Relaxed structures from a DFT study of C on O's site in HfZrO4 (Pc); polar orthorhombic phase, Hf and Zr in alternate (001) planes, on the O site with 2 Hf and 2 Zr at a mean 2.19 Å

They can include metastable forms, forms that only their symmetry keeps from distorting, and reference structures, such as a clean host or a free molecule. Many lattices were held, and may come from another functional. Learned potentials proposed many of the starting structures, and made any amorphous part.

A supercell with the defect (1 C, 24 Hf, 95 O and 24 Zr atoms, charge -1, net moment 1 μB), relaxed in HSE06:
144
Lattice="-5.2731 -10.1022 5.0861 -5.25 5.0511 -10.1482 5.2808 -5.0511 -10.1641" pbc="T T T"
Zr -0.131 -1.184 -17.769
O -1.39 -4.862 -16.486
O -1.385 0.181 -16.488
O -0.693 -2.189 -15.948
Hf -2.429 -6.232 -15.221
Hf 0.204 -3.866 -15.229
Hf -2.426 -1.18 -15.223
O -3.81 -5.236 -13.958
O -1.179 -4.859 -13.966
O -3.784 -0.176 -13.961
O -1.168 0.179 -13.965
O -4.555 -7.927 -13.421
O -1.928 -7.208 -13.404
O -4.525 -2.875 -13.431
O 0.721 -2.862 -13.426
O -1.906 -2.177 -13.42
Zr -2.792 -8.914 -12.69
Zr -5.408 -6.234 -12.675
Zr -0.148 -6.213 -12.678
Zr -2.77 -3.865 -12.686
Zr 2.494 -3.859 -12.686
Zr -0.134 -1.177 -12.683
Zr -2.769 1.187 -12.68
O -4.03 -10.278 -11.406
O -1.397 -9.914 -11.414
O -4.031 -5.233 -11.402
O 1.23 -5.223 -11.412
O -1.405 -4.856 -11.4
O 3.861 -4.875 -11.418
O -4.025 -0.184 -11.406
O -1.398 0.182 -11.408
O -3.343 -7.902 -10.858
O -5.972 -7.25 -10.864
O -0.713 -7.242 -10.864
O -3.345 -2.853 -10.878
O 1.922 -2.856 -10.868
O -5.973 -2.199 -10.86
O -0.707 -2.196 -10.871
O -3.356 2.197 -10.876
Hf 0.201 -8.932 -10.164
Hf 2.818 -6.238 -10.157
Hf -2.431 -11.275 -10.143
Hf -5.068 -8.922 -10.136
Hf -2.439 -6.226 -10.139
Hf -5.074 -3.875 -10.141
Hf 0.188 -3.871 -10.141
Hf -2.44 -1.177 -10.147
Hf -5.082 1.169 -10.148
O -3.816 -10.276 -8.88
O -1.184 -9.917 -8.89
O -3.82 -5.229 -8.876
O 1.444 -5.234 -8.893
O -6.449 -4.874 -8.881
O -1.185 -4.878 -8.889
O 4.066 -4.872 -8.897
O -3.824 -0.183 -8.886
O -6.456 0.173 -8.88
O -1.2 0.164 -8.893
O 0.718 -7.927 -8.357
O 3.344 -7.231 -8.355
O -4.558 -2.869 -8.354
O -1.917 -2.187 -8.355
O -1.932 -12.268 -8.328
O -4.554 -7.92 -8.333
O -7.18 -7.231 -8.336
O -1.925 -7.226 -8.334
O 0.709 -2.881 -8.339
O -7.193 -2.177 -8.332
O -4.567 2.17 -8.343
Zr -0.149 -11.288 -7.616
Zr -2.781 -8.915 -7.593
Zr 2.487 -8.921 -7.615
Zr -5.412 -6.23 -7.585
Zr -0.139 -6.242 -7.612
Zr -8.041 -3.864 -7.594
Zr -2.783 -3.86 -7.592
Zr 2.488 -3.873 -7.614
Zr -5.417 -1.195 -7.587
Zr -0.145 -1.183 -7.608
Zr -2.789 1.179 -7.61
O -4.04 -10.287 -6.322
O 1.229 -10.291 -6.338
O -1.403 -9.928 -6.335
O -9.312 -5.23 -6.319
O -4.031 -5.227 -6.315
O 1.239 -5.242 -6.336
O -6.677 -4.884 -6.334
O -1.385 -4.854 -6.339
O -4.046 -0.165 -6.331
O -1.41 0.181 -6.337
O -0.718 -12.305 -5.799
O -3.346 -7.926 -5.778
O 1.94 -7.919 -5.796
O -5.991 -7.253 -5.778
O -0.667 -7.273 -5.822
O -8.616 -2.863 -5.77
O 1.928 -2.861 -5.799
O -3.367 -2.816 -5.832
O -5.995 -2.183 -5.78
O -0.715 -2.196 -5.798
O -3.349 2.206 -5.8
Hf 0.173 -13.981 -5.074
Hf -2.445 -11.28 -5.068
Hf 0.193 -8.937 -5.071
Hf -7.734 -6.217 -5.071
Hf -2.419 -6.233 -5.072
Hf 0.195 -3.877 -5.077
Hf -2.45 -1.174 -5.071
Hf -5.078 -8.92 -5.042
Hf -5.075 -3.877 -5.001
O -3.825 -10.313 -3.807
O -1.188 -9.94 -3.815
C -3.873 -5.317 -3.794
O -9.134 -5.248 -3.799
O -1.129 -4.895 -3.811
O -6.567 -4.823 -3.812
O -3.817 -0.151 -3.811
O -1.188 0.19 -3.808
O -1.927 -12.289 -3.268
O -1.889 -7.276 -3.269
O -7.219 -7.234 -3.283
O 0.714 -2.866 -3.277
O -4.553 -2.782 -3.284
O -1.912 -2.173 -3.295
O -4.611 -8.025 -3.186
Zr -5.467 -6.227 -2.558
Zr -2.787 -3.869 -2.562
Zr -2.804 -8.915 -2.525
Zr -0.144 -6.247 -2.528
Zr -0.156 -1.185 -2.539
O -1.412 -9.927 -1.255
O -1.404 -4.874 -1.26
O -4.044 -10.304 -1.239
O -4.033 -5.252 -1.249
O -3.342 -7.924 -0.691
O -5.993 -7.246 -0.654
O -3.371 -2.85 -0.713
O -0.731 -2.2 -0.722
Hf -2.454 -11.278 0.012
Hf -5.084 -8.92 0.013
Hf -2.458 -6.223 -0.003
O -3.829 -10.283 1.28
O -3.837 -5.235 1.268
O -4.572 -7.929 1.828
